Relaxed surfaces of GeNb2MoS6 (P6322)

Miller indices refer to the conventional cell with roughly a = 5.7 Å, c = 13.7 Å. A slab's termination, or an adsorbate's site, needn't be the most stable one. Unless it was free, the lattice is the bulk crystal's, which may come from another functional.

A (0001) slab (4 Ge, 4 Mo, 8 Nb and 24 S atoms), relaxed in r2SCAN:
40
Lattice="5.7199 0 0 0 9.9071 0 0 0 28.4146" pbc="T T F"
Ge 2.901 8.254 7.838
S 3.882 0.057 9.218
S 0.927 1.651 9.218
S 3.781 3.33 9.236
S 0.975 4.928 9.215
S 3.823 6.51 9.215
S 0.908 8.29 9.196
Mo 0.035 0.007 10.784
Nb 2.828 1.674 10.773
Nb 5.712 3.308 10.775
Mo 2.824 4.944 10.79
Nb 0.031 6.586 10.777
Nb 2.866 8.249 10.782
S 3.802 6.578 12.326
S 0.952 8.273 12.337
S 3.855 9.898 12.329
S 0.922 1.629 12.362
S 3.794 3.345 12.355
S 0.973 4.953 12.358
Ge 2.868 1.647 14.041
Ge 5.712 6.601 14.374
S 1.887 0 16.056
S 4.777 1.624 16.088
S 1.908 3.319 16.077
S 4.725 4.945 16.086
S 1.938 6.583 16.053
S 4.786 8.299 16.06
Nb 2.829 1.632 17.637
Nb 5.714 3.295 17.633
Mo 2.825 4.961 17.631
Nb 0.032 6.628 17.641
Nb 2.867 8.261 17.64
Mo 0.036 9.898 17.624
S 4.757 1.556 19.2
S 1.952 3.336 19.218
S 4.698 5.011 19.196
S 1.933 6.605 19.197
S 4.798 8.284 19.178
S 1.885 9.882 19.2
Ge 5.679 3.301 20.576

A (0001) slab (8 Ge, 8 Mo, 16 Nb and 48 S atoms), relaxed in r2SCAN with the first 42 atoms held:
80
Lattice="5.7199 0 0 0 9.9071 0 0 0 42.0491" pbc="T T F"
Ge 2.86 1.651 14.207
Ge 0 6.605 14.207
S 1.873 0.001 16.054
S 4.782 1.622 16.054
S 1.924 3.331 16.054
S 4.733 4.955 16.054
S 1.922 6.575 16.054
S 4.784 8.284 16.054
Mo 0 0 17.616
Nb 2.86 1.651 17.629
Nb 0 3.302 17.603
Mo 2.86 4.954 17.616
Nb 0 6.605 17.629
Nb 2.86 8.256 17.603
S 4.784 1.623 19.178
S 1.922 3.332 19.178
S 4.733 4.952 19.178
S 1.924 6.577 19.178
S 4.782 8.285 19.178
S 1.873 9.906 19.178
Ge 0 3.302 21.025
Ge 2.86 8.256 21.025
S 0.936 1.623 22.871
S 3.798 3.332 22.871
S 0.987 4.952 22.871
S 3.796 6.577 22.871
S 0.938 8.285 22.871
S 3.846 9.906 22.871
Mo 0 0 24.433
Nb 2.86 1.651 24.42
Nb 0 3.302 24.446
Mo 2.86 4.954 24.433
Nb 0 6.605 24.42
Nb 2.86 8.256 24.446
S 3.846 0.001 25.995
S 0.938 1.622 25.995
S 3.796 3.331 25.995
S 0.987 4.955 25.995
S 3.798 6.575 25.995
S 0.936 8.284 25.995
Ge 2.86 1.651 27.842
Ge 0 6.605 27.842
Ge 2.902 8.253 7.851
S 3.88 0.061 9.228
S 0.922 1.653 9.233
S 0.977 4.925 9.235
S 3.825 6.509 9.229
S 0.911 8.292 9.211
S 3.778 3.329 9.25
Mo 0.027 0.01 10.796
Nb 2.822 1.673 10.79
Nb 5.701 3.304 10.793
Mo 2.832 4.941 10.808
Nb 0.035 6.586 10.787
Nb 2.877 8.255 10.794
S 3.848 0.001 12.342
S 3.805 6.578 12.343
S 0.958 8.283 12.347
S 0.923 1.63 12.374
S 3.785 3.332 12.372
S 0.976 4.946 12.374
S 4.775 1.625 29.706
S 1.902 3.329 29.702
S 4.732 4.954 29.707
S 1.937 6.583 29.675
S 4.794 8.285 29.677
S 1.883 9.9 29.675
Mo 0.028 9.895 31.241
Nb 2.825 1.632 31.262
Nb 5.703 3.302 31.255
Mo 2.833 4.964 31.253
Nb 0.038 6.626 31.259
Nb 2.879 8.257 31.256
S 4.755 1.555 32.82
S 1.949 3.338 32.838
S 4.7 5.014 32.821
S 1.938 6.606 32.816
S 4.801 8.282 32.799
S 1.882 9.878 32.814
Ge 5.677 3.3 34.198
